Relaxed surfaces of Na2SiGa2Se6 (I4/mcm)

Miller indices refer to the conventional cell with roughly a = 7.8 Å, c = 18.4 Å. A slab's termination, or an adsorbate's site, needn't be the most stable one. Unless it was free, the lattice is the bulk crystal's, which may come from another functional.

A (100) slab (12 Ga, 12 Na, 36 Se and 6 Si atoms), relaxed in r2SCAN+rVV10:
66
Lattice="7.681 0 0 0 18.3837 0 0 0 25.1593" pbc="T T F"
Se 1.43 0 7.351
Se 6.402 3.196 7.362
Se 1.279 5.995 7.362
Se 6.251 9.192 7.351
Se 1.279 12.388 7.362
Se 6.402 15.187 7.362
Ga 0.005 1.516 8.539
Ga 7.676 7.676 8.539
Ga 7.676 10.708 8.539
Ga 0.005 16.868 8.539
Si 0 4.596 8.634
Si 0 13.788 8.634
Na 3.844 1.916 8.897
Na 3.837 7.276 8.897
Na 3.837 11.107 8.897
Na 3.844 16.468 8.897
Se 6.248 0 9.778
Se 1.433 9.192 9.778
Se 1.23 3.119 9.904
Se 6.451 6.073 9.904
Se 6.451 12.311 9.904
Se 1.23 15.264 9.904
Se 2.46 0 11.303
Se 5.115 3.153 11.333
Se 2.566 6.039 11.333
Se 5.221 9.192 11.303
Se 2.566 12.345 11.333
Se 5.115 15.231 11.333
Ga 3.841 1.508 12.58
Na 0 1.994 12.58
Si 3.841 4.596 12.58
Na 0 7.197 12.58
Ga 3.841 7.684 12.58
Ga 3.841 10.699 12.58
Na 0 11.186 12.58
Si 3.841 13.788 12.58
Na 0 16.389 12.58
Ga 3.841 16.876 12.58
Se 2.566 3.153 13.826
Se 5.115 6.039 13.826
Se 5.115 12.345 13.826
Se 2.566 15.231 13.826
Se 5.221 0 13.856
Se 2.46 9.192 13.856
Se 6.451 3.119 15.256
Se 1.23 6.073 15.256
Se 1.23 12.311 15.256
Se 6.451 15.264 15.256
Se 1.433 0 15.382
Se 6.248 9.192 15.382
Na 3.837 1.916 16.263
Na 3.844 7.276 16.263
Na 3.844 11.107 16.263
Na 3.837 16.468 16.263
Si 0 4.596 16.525
Si 0 13.788 16.525
Ga 7.676 1.516 16.62
Ga 0.005 7.676 16.62
Ga 0.005 10.708 16.62
Ga 7.676 16.868 16.62
Se 6.251 0 17.808
Se 1.279 3.196 17.797
Se 6.402 5.995 17.797
Se 1.43 9.192 17.808
Se 6.402 12.388 17.797
Se 1.279 15.187 17.797

A (110) slab (8 Ga, 8 Na, 24 Se and 4 Si atoms), relaxed in r2SCAN+rVV10:
44
Lattice="10.6766 0 0 -5.1506 9.352 0 0 0 25.6826" pbc="T T F"
Na 9.35 0.69 7.984
Na 4.089 3.986 7.984
Se 4.144 7.014 8.183
Se 4.108 0.813 8.322
Se -1.345 3.863 8.322
Se -2.868 6.938 9.996
Se 0.48 7.09 9.996
Si 5.326 0 10.092
Ga 2.701 1.558 10.149
Ga 0.062 3.118 10.149
Si -2.563 4.676 10.092
Ga 5.5 6.33 10.077
Ga 2.789 7.698 10.077
Se 0.448 0.738 10.221
Se 7.487 0.752 10.167
Se 2.315 3.938 10.221
Se 5.953 3.924 10.167
Se 4.104 0.711 11.906
Se -1.341 3.965 11.906
Se 4.144 7.014 11.944
Na 1.081 5.69 12.786
Na -3.468 8.338 12.786
Na 8.994 1.014 12.897
Na 4.445 3.662 12.897
Se 1.381 2.338 13.739
Se 6.867 5.387 13.776
Se 1.422 8.641 13.776
Se -0.427 5.428 15.516
Se 3.211 5.414 15.461
Ga 5.463 6.234 15.534
Ga 2.825 7.794 15.534
Se -1.961 8.6 15.516
Se 5.078 8.614 15.461
Si 5.351 0 15.591
Ga 2.737 1.654 15.605
Ga 0.026 3.022 15.605
Si 8.088 4.676 15.591
Se 5.045 2.262 15.686
Se 8.394 2.414 15.686
Se 6.871 5.489 17.361
Se 1.418 8.539 17.361
Se 1.381 2.338 17.499
Na 1.436 5.366 17.698
Na -3.824 8.662 17.698

A (213) slab (16 Ga, 16 Na, 48 Se and 8 Si atoms), relaxed in r2SCAN+rVV10 with the first 42 atoms held:
88
Lattice="10.6766 0 0 2.763 16.9515 0 0 0 25.6806" pbc="T T F"
Si 10.489 5.251 10.593
Ga 7.829 10.905 10.581
Ga 5.235 16.549 10.606
Na 6.798 2.372 10.78
Se 1.06 3.337 10.811
Se 6.532 14.53 10.824
Se 9.241 8.965 10.891
Se 4.725 5.053 11.285
Se 1.966 10.691 11.327
Se 2.918 16.356 11.276
Se 8.336 5.032 11.357
Se 5.576 10.67 11.399
Se 10.146 16.318 11.408
Se 11.737 6.758 11.793
Se 3.769 1.192 11.861
Se 9.241 12.386 11.873
Na 3.503 13.351 11.905
Ga 2.472 4.818 12.104
Si 10.489 10.472 12.091
Ga 7.829 16.126 12.079
Na 6.798 7.593 12.278
Na 0.74 1.62 13.403
Ga 5.066 4.395 13.577
Ga 2.472 10.038 13.602
Si 10.489 15.692 13.589
Se 3.769 8.02 13.82
Na 6.798 12.813 13.776
Se 11.737 13.778 13.807
Se 6.478 2.454 13.888
Se 9.879 4.181 14.324
Se 10.832 9.846 14.273
Se 4.725 15.494 14.281
Se 2.813 4.16 14.396
Se 7.383 9.808 14.404
Se 8.336 15.473 14.353
Se 8.974 0.248 14.789
Se 6.478 5.875 14.87
Na 11.417 6.84 14.901
Se 3.769 11.634 14.857
Si 7.726 3.961 15.088
Ga 5.066 9.615 15.075
Ga 13.149 15.259 15.1
Se 6.635 3.982 7.83
Se 3.766 9.664 7.835
Se 10.997 11.503 7.841
Se 12.025 15.464 7.826
Se 2.934 5.753 7.886
Ga 5.161 5.808 7.998
Na 9.347 8.846 7.99
Na 7.013 14.626 7.992
Se 5.453 0.283 8.104
Ga 7.681 0.279 8.084
Si 2.421 11.383 8.202
Se 1.973 0.178 8.297
Se 7.463 11.535 8.267
Se 10.223 5.877 8.413
Se 9.244 1.905 8.812
Na 3.468 2.982 8.835
Se 6.567 7.596 8.781
Se 3.712 13.102 8.818
Ga 7.918 5.596 9.025
Si 10.507 0.012 9.061
Ga 5.249 11.172 9.069
Na 10.864 13.752 9.864
Na 3.34 7.668 10.11
Na 4.198 1.544 15.571
Na 10.114 12.412 15.816
Si 7.708 9.201 16.619
Ga 5.053 14.992 16.612
Ga 10.297 3.617 16.656
Na 4.07 6.231 16.846
Se 0.972 1.617 16.9
Se 8.971 7.307 16.869
Se 6.589 13.062 16.863
Se 7.992 3.335 17.268
Se 5.566 9.034 17.384
Se 2.839 14.629 17.414
Si 7.881 14.781 17.479
Se 2.085 8.929 17.577
Ga 10.534 8.934 17.597
Na 8.867 0.366 17.691
Ga 2.378 3.405 17.683
Na 3.288 11.538 17.689
Se 4.604 3.459 17.795
Se 9.981 14.661 17.84
Se 6.535 16.5 17.846
Se 0.904 5.23 17.851
Se 8.953 10.7 17.855

A (112) slab (12 Ga, 12 Na, 36 Se and 6 Si atoms), relaxed in r2SCAN+rVV10 with the first 24 atoms held:
66
Lattice="10.6766 0 0 0 10.8626 0 0 0 28.848" pbc="T T F"
Si 10.489 2.716 12.086
Si 10.489 8.147 12.086
Se 1.06 6.367 12.823
Se 4.725 8.147 12.806
Se 1.06 9.927 12.823
Se 8.336 8.147 12.881
Na 6.798 0 13.06
Na 6.798 5.431 13.06
Ga 2.472 2.716 13.658
Ga 2.472 8.147 13.658
Se 3.769 0.836 14.424
Se 0.155 2.716 14.356
Se 3.769 4.595 14.424
Se 7.383 2.716 14.492
Ga 5.066 2.716 15.19
Ga 5.066 8.147 15.19
Na 0.74 0 15.788
Na 0.74 5.431 15.788
Se 6.478 6.367 16.025
Se 2.813 8.147 16.042
Se 9.879 8.147 15.967
Se 6.478 9.927 16.025
Si 7.726 2.716 16.762
Si 7.726 8.147 16.762
Se 0.307 2.716 7.645
Si 2.405 2.716 8.081
Se 7.498 2.716 8.14
Se 3.718 0.929 8.165
Se 3.718 4.503 8.165
Na 9.402 0.271 8.586
Na 9.402 5.161 8.586
Ga 5.237 2.716 8.908
Se 2.904 8.147 9.415
Ga 5.13 8.147 9.426
Se 6.595 6.285 9.703
Se 6.595 10.009 9.703
Se 10.193 8.147 9.796
Ga 7.779 2.716 10.533
Ga 7.885 8.147 10.498
Na 3.361 5.647 10.997
Na 3.361 10.647 10.997
Se 1.945 2.716 11.273
Se 5.522 2.716 11.313
Se 9.209 0.944 11.405
Se 9.209 4.487 11.405
Se 9.006 0.944 17.443
Se 9.006 4.487 17.443
Se 2.017 2.716 17.535
Se 5.593 2.716 17.575
Na 4.177 5.647 17.851
Na 4.177 10.647 17.851
Ga 10.436 2.716 18.315
Ga 10.33 8.147 18.35
Se 0.943 6.285 19.145
Se 8.021 8.147 19.052
Se 0.943 10.009 19.145
Ga 2.408 8.147 19.422
Se 4.634 8.147 19.433
Ga 2.301 2.716 19.94
Na 8.813 0.271 20.262
Na 8.813 5.161 20.262
Se 3.821 0.929 20.683
Se 0.041 2.716 20.708
Se 3.821 4.503 20.683
Si 5.133 2.716 20.767
Se 7.231 2.716 21.203

A (211) slab (16 Ga, 16 Na, 48 Se and 8 Si atoms), relaxed in r2SCAN+rVV10 with the first 42 atoms held:
88
Lattice="10.6766 0 0 2.3877 15.0427 0 0 0 29.7278" pbc="T T F"
Si 10.489 9.702 11.695
Se 3.823 5.386 11.933
Se 6.586 0.35 11.99
Na 6.266 3.453 12.188
Ga 2.472 11.167 12.263
Se 10.832 11.818 12.515
Se 7.383 11.946 12.564
Ga 5.066 12.597 12.816
Na 9.561 5.268 12.891
Se 1.327 3.335 13.146
Se 9.241 8.371 13.089
Si 7.726 14.062 13.384
Se 12.639 14.733 13.644
Se 5.573 14.803 13.671
Na 3.503 7.813 13.876
Ga 7.998 0.485 13.951
Se 6.532 6.239 14.163
Se 3.769 11.203 14.292
Ga 10.592 1.914 14.504
Na 6.798 9.629 14.579
Se 4.729 2.639 14.785
Se 8.339 2.709 14.812
Si 2.575 3.38 15.072
Se 8.974 14.107 15.309
Se 11.737 9.071 15.367
Ga 5.235 4.846 15.639
Na 11.417 12.174 15.565
Se 2.918 5.497 15.891
Se 10.146 5.624 15.941
Ga 7.829 6.275 16.193
Na 4.035 13.99 16.268
Se 1.327 2.05 16.465
Se 6.478 12.056 16.523
Si 10.489 7.741 16.76
Se 4.725 8.412 17.02
Se 8.336 8.482 17.047
Na 6.266 1.492 17.253
Ga 2.472 9.206 17.328
Se 11.683 14.96 17.54
Se 6.532 4.882 17.669
Ga 5.066 10.636 17.881
Na 9.561 3.307 17.956
Se 9.466 3.607 7.337
Na 9.23 6.469 8.169
Se 10.08 14.94 8.226
Se 3.834 6.563 8.542
Ga 8.182 2.269 8.803
Si 5.761 0.577 9.105
Se 2.417 3.136 9.109
Se 5.838 2.807 9.168
Ga 10.774 3.676 9.349
Se 6.361 14.458 9.291
Se 9.233 9.634 9.754
Na 6.536 11.506 9.813
Si 2.655 5.248 9.954
Se 11.145 5.906 10.269
Se 7.466 5.962 10.362
Ga 5.184 6.796 10.492
Se 9.494 2.259 10.832
Se 3.743 12.614 10.804
Na 11.661 14.222 10.801
Ga 7.829 8.208 11.15
Na 2.135 1.036 11.183
Se 1.949 8.989 11.37
Se 5.588 9.018 11.361
Se 2.823 11.441 18.134
Se 9.846 11.374 18.107
Si 7.689 12.059 18.453
Se 3.697 2.713 18.747
Se 11.749 7.799 18.711
Na 3.631 5.742 18.791
Ga 10.306 13.612 18.949
Se 7.968 14.213 19.179
Se 4.503 14.29 19.428
Na 7.123 7.674 19.541
Ga 12.895 15.002 19.682
Se 6.486 10.736 19.862
Si 2.464 1.379 20.174
Se 9.286 5.88 20.191
Na 11.689 10.689 20.247
Se 7.318 2.273 20.409
Se 0.342 2.154 20.517
Ga 5.023 2.988 20.745
Ga 7.514 4.635 20.703
Se 11.444 13.596 21.059
Se 5.333 5.282 21.418
Na 8.806 15 21.849
Se 3.72 1.487 22.105

A (211) slab (24 Ga, 24 Na, 72 Se and 12 Si atoms), relaxed in r2SCAN+rVV10 with the first 42 atoms held:
132
Lattice="10.6766 0 0 2.3877 15.0427 0 0 0 36.4811" pbc="T T F"
Si 2.575 3.38 15.072
Se 8.974 14.107 15.309
Se 11.737 9.071 15.367
Ga 5.235 4.846 15.639
Na 11.417 12.174 15.565
Se 2.918 5.497 15.891
Se 10.146 5.624 15.941
Ga 7.829 6.275 16.193
Na 4.035 13.99 16.268
Se 1.327 2.05 16.465
Se 6.478 12.056 16.523
Si 10.489 7.741 16.76
Se 4.725 8.412 17.02
Se 8.336 8.482 17.047
Na 6.266 1.492 17.253
Ga 2.472 9.206 17.328
Se 11.683 14.96 17.54
Se 6.532 4.882 17.669
Ga 5.066 10.636 17.881
Na 9.561 3.307 17.956
Se 2.813 11.43 18.189
Se 9.879 11.36 18.162
Si 7.726 12.101 18.449
Se 3.823 2.749 18.744
Se 11.737 7.786 18.686
Na 3.503 5.852 18.941
Ga 10.386 13.567 19.016
Se 8.069 14.218 19.268
Se 4.62 14.345 19.317
Na 6.798 7.668 19.644
Ga 12.98 14.996 19.569
Se 6.478 10.771 19.842
Se 9.241 5.734 19.899
Si 2.575 1.419 20.137
Se 7.488 2.09 20.397
Se 0.422 2.16 20.424
Na 11.417 10.213 20.63
Ga 5.235 2.885 20.704
Se 3.769 8.639 20.916
Se 11.683 13.603 21.046
Ga 7.829 4.314 21.258
Na 4.035 12.029 21.333
Se 9.518 3.399 7.321
Na 9.191 6.232 8.057
Se 10.149 14.779 8.437
Se 3.935 6.532 8.456
Ga 8.282 2.109 8.878
Se 2.54 3.088 9.006
Se 5.977 2.699 9.328
Ga 10.887 3.563 9.282
Se 6.434 14.403 9.443
Si 5.906 0.45 9.492
Se 9.218 9.592 9.689
Si 2.74 5.201 9.841
Na 6.652 11.493 9.859
Se 11.219 5.842 10.12
Se 7.533 5.919 10.355
Ga 5.249 6.764 10.427
Se 3.766 12.565 10.754
Na 11.821 14.19 10.845
Se 9.685 2.185 10.856
Na 2.269 1.068 11.149
Ga 7.862 8.171 11.131
Se 1.941 8.922 11.237
Se 5.617 8.973 11.331
Si 10.494 9.664 11.598
Se 3.876 5.348 11.843
Se 6.523 0.329 12.051
Ga 2.473 11.078 12.143
Na 6.359 3.607 12.229
Se 10.834 11.783 12.42
Se 7.34 11.871 12.681
Na 9.78 5.35 12.79
Ga 5.002 12.58 12.806
Se 1.372 3.305 13.125
Se 9.283 8.368 13.064
Si 7.67 13.99 13.423
Na 3.357 7.735 13.703
Se 5.546 14.774 13.701
Se 12.65 14.667 13.754
Ga 8.049 0.467 14.018
Se 6.527 6.246 14.17
Se 3.723 11.131 14.225
Ga 10.626 1.905 14.478
Na 6.673 9.502 14.575
Se 8.363 2.719 14.736
Se 4.732 2.637 14.791
Se 5.573 5.118 21.519
Se 1.952 5.018 21.572
Si 10.483 5.781 21.829
Se 3.816 1.476 22.064
Se 9.028 11.471 22.142
Na 8.774 14.689 22.273
Ga 2.465 7.235 22.365
Se 10.831 7.915 22.614
Se 7.407 8.035 22.754
Ga 5.082 8.689 22.942
Se 9.195 4.51 23.245
Na 9.776 1.539 23.268
Se 3.648 14.418 23.303
Si 7.764 10.162 23.539
Se 5.612 10.935 23.707
Se 1.994 10.799 23.995
Na 3.861 4.159 24.091
Ga 10.408 11.619 24.111
Se 6.546 2.447 24.424
Se 3.769 7.296 24.386
Ga 2.323 13.054 24.796
Se 7.095 13.853 24.829
Se 10.742 13.85 24.948
Si 4.938 14.534 25.187
Na 7.443 6.338 25.255
Na 11.67 8.231 25.527
Se 8.979 10.227 25.499
Se 0.862 5.172 25.607
Ga 5.144 1.034 25.72
Se 2.803 1.662 25.866
Na 4.368 10.24 26.245
Se 9.999 1.7 26.352
Ga 7.706 2.428 26.566
Se 3.809 13.243 26.699
Na 8.87 13.138 27.02
Si 10.374 3.834 27.082
Se 6.464 8.46 27.084
Se 4.535 4.794 27.229
Se 8.253 4.579 27.512
Ga 4.693 7.154 27.493
Ga 2.233 5.477 27.572
Se 6.222 0.991 27.871
Se 2.513 7.793 28.186
Na 3.605 2.403 28.58
Se 0.997 3.955 28.974

A (215) slab (20 Ga, 20 Na, 60 Se and 10 Si atoms), relaxed in r2SCAN+rVV10 with the first 40 atoms held:
110
Lattice="15.231 0 0 -5.5472 14.1849 0 0 0 27.473" pbc="T T F"
Ga 11.154 0.704 11.453
Se 3.906 1.528 11.708
Se 5.249 11.053 11.661
Si -2.068 11.81 11.854
Se 7.747 7.87 12.141
Se -4.212 12.592 12.098
Ga 5.488 8.731 12.255
Se -1.828 9.602 12.432
Na 2.456 12.881 12.43
Na 0.892 1.471 12.533
Se 5.175 4.75 12.531
Ga -2.141 5.62 12.708
Se 10.832 6.481 12.822
Se 7.56 1.759 12.865
Si 5.416 2.542 13.109
Se 13.329 3.298 13.302
Se -0.559 12.824 13.255
Ga 7.425 13.648 13.51
Na 9.94 3.612 13.685
Se 2.046 9.721 13.689
Se 10.722 0.279 13.785
Na 2.829 6.387 13.788
Ga -0.204 10.537 13.963
Se -0.561 6.701 14.171
Se 7.78 11.361 14.218
Si 7.352 7.458 14.364
Se 5.208 8.24 14.608
Se 1.936 3.519 14.651
Ga -0.322 4.379 14.765
Se 7.593 5.25 14.942
Na 11.876 8.529 14.94
Se 14.596 0.398 15.041
Na 4.765 11.304 15.043
Ga 7.28 1.269 15.218
Se 5.021 2.129 15.332
Se -3.798 11.592 15.375
Si 9.289 12.375 15.619
Se 8.862 8.472 15.765
Se 1.972 13.131 15.812
Ga 1.614 9.296 16.02
Se 1.135 13.116 7.045
Se 12.757 1.083 7.684
Na 4.279 7.542 7.78
Se 1.335 7.361 7.899
Se 4.037 10.69 7.856
Ga 14.724 0.131 8.15
Si 2.097 11.726 8.291
Se 9.621 11.977 8.321
Se 6.949 8.824 8.493
Na 6.519 12.478 8.603
Se 4.041 4.426 8.661
Ga 8.999 8.041 8.898
Se 7.155 2.801 9.038
Na 5.124 0.566 9.071
Se 1.43 1.127 9.105
Ga 2.026 5.638 9.15
Se 9.647 5.781 9.181
Se -1.694 12.083 9.62
Ga -3.939 12.99 9.708
Na 13.78 2.913 9.808
Na -0.46 8.578 9.842
Si 8.904 1.951 9.888
Se 10.922 9.011 9.902
Se 3.879 13.969 9.945
Na 6.638 5.751 10.087
Ga 3.689 9.984 10.195
Se -1.943 6.015 10.291
Se 1.447 10.936 10.296
Si 11.16 6.814 10.566
Se 10.656 3.002 10.792
Se 3.866 7.699 10.831
Ga 3.572 3.805 10.933
Se 1.315 4.625 11.18
Na 8.659 10.772 11.246
Se 7.833 14.095 11.186
Na -1.438 13.412 16.227
Se 11.453 5.375 16.293
Se -0.612 10.09 16.287
Ga 9.197 6.195 16.54
Se 8.902 2.301 16.642
Se 2.112 6.998 16.681
Si 1.608 3.186 16.907
Se -0.52 3.985 17.182
Se 5.774 13.249 17.177
Ga 9.079 0.016 17.278
Na 6.13 4.248 17.386
Se 3.342 10.215 17.528
Se 1.846 0.988 17.571
Na 13.228 1.422 17.631
Si 3.864 8.049 17.585
Na -1.012 7.086 17.665
Ga -4.071 11.194 17.765
Se 8.915 12.102 17.853
Se 3.121 4.219 18.292
Ga 10.742 4.362 18.323
Se 5.613 7.199 18.435
Se 11.338 8.873 18.368
Na 7.644 9.434 18.402
Ga 3.769 1.959 18.575
Se 8.727 5.573 18.812
Na 0.702 11.707 18.871
Se 5.82 1.176 18.98
Se -2.401 12.207 19.152
Si 5.123 12.458 19.182
Ga -1.956 9.869 19.323
Se 11.433 2.639 19.574
Se 3.184 13.494 19.617
Na 8.489 2.458 19.693
Se 0.011 8.917 19.789
Se 6.085 11.069 20.428

A (314) slab (20 Ga, 20 Na, 60 Se and 10 Si atoms), relaxed in r2SCAN+rVV10 with the first 44 atoms held:
110
Lattice="10.6766 0 0 -5.1506 23.6525 0 0 0 26.1211" pbc="T T F"
Na 6.798 0.906 11.346
Na -1.115 12.732 11.346
Se 1.06 1.859 11.499
Si -0.188 3.785 11.525
Si 2.575 15.612 11.525
Se 5.681 21.552 11.463
Se 1.327 17.538 11.552
Se 2.233 21.498 11.588
Na 3.503 6.665 11.705
Na 6.266 18.491 11.705
Se 4.725 3.501 12.186
Ga 7.829 9.396 12.229
Ga -0.085 21.222 12.229
Se 8.336 3.471 12.255
Se -1.436 7.431 12.292
Se -1.381 23.251 12.269
Se 1.06 5.128 12.906
Se 1.966 9.088 12.943
Se 6.532 12.961 12.93
Ga 2.472 3.164 12.969
Se 5.576 9.059 13.012
Ga 5.235 14.99 12.969
Na 6.798 5.895 13.493
Na -1.115 17.721 13.493
Se 2.918 14.714 13.61
Se 3.823 18.674 13.647
Si -0.188 8.774 13.673
Se -1.436 10.7 13.699
Se -0.53 14.66 13.736
Si 2.575 20.6 13.673
Na 3.503 11.653 13.852
Na -4.411 23.48 13.852
Se -3.188 20.316 14.334
Se 6.478 0.594 14.439
Ga 5.066 2.558 14.377
Ga -2.848 14.384 14.377
Se 6.532 16.414 14.416
Se 0.422 20.286 14.403
Se 9.879 2.251 15.09
Se 3.769 6.123 15.077
Ga 2.472 8.153 15.117
Ga 5.235 19.979 15.117
Se 3.823 21.943 15.054
Se 2.813 2.221 15.159
Na -1.925 20.331 7.809
Se -0.308 17.337 7.893
Se 4.103 20.945 7.998
Ga 2.498 22.655 8.337
Se 0.277 22.407 8.389
Se 6.462 18.615 8.501
Se -3.255 22.831 8.635
Se 6.376 3.002 8.711
Ga -2.469 17.3 8.875
Se 2.785 4.971 9.193
Se 9.113 0.615 9.272
Ga 5.03 4.879 9.257
Na 1.326 19.665 9.31
Si 5.281 22.382 9.348
Se -0.542 4.551 9.399
Se 3.778 8.696 9.364
Na 3.341 2.02 9.553
Se 0.323 10.354 9.626
Na 0.489 7.246 9.882
Si 2.413 10.32 10.014
Na 6.289 13.427 10.008
Ga 0.034 16.187 9.963
Ga 7.826 4.384 10.052
Se 7.464 10.468 10.062
Se 1.435 14.265 10.076
Se 6.559 6.436 10.165
Se -2.249 15.692 10.654
Ga 5.272 9.99 10.814
Se 4.733 15.93 10.791
Ga -2.701 21.886 10.808
Se 3.722 11.921 10.879
Se -1.452 19.784 10.88
Na 2.118 17.092 15.41
Na 6.548 10.956 15.596
Si 7.748 1.901 15.849
Se 6.531 3.857 15.819
Se 0.164 7.946 15.76
Se 1.065 11.83 15.85
Si -0.202 13.742 15.839
Se 7.371 7.741 15.909
Na -0.979 23.058 15.909
Na 0.336 4.893 15.966
Se 3.79 9.585 16.532
Ga 5.016 7.554 16.554
Se -2.348 13.471 16.572
Se -1.324 17.562 16.572
Ga -2.862 19.514 16.579
Se 4.853 13.358 16.738
Ga 2.62 13.37 16.757
Na 5.981 15.988 17.201
Ga 10.352 1.455 17.347
Se 1.041 15.077 17.254
Se 5.604 19.06 17.336
Se -4.193 23.047 17.336
Si -0.032 19.19 17.402
Na 4.197 3.745 17.671
Si 7.511 6.341 17.668
Se 2.067 19.016 17.751
Se 8.048 1.08 17.948
Na 3.697 21.707 17.946
Se -1.377 20.842 17.997
Ga 2.434 1.018 18.306
Se 4.664 0.955 18.394
Se 9.221 5.329 18.364
Se 1.045 2.882 18.692
Se 5.521 6.45 18.676
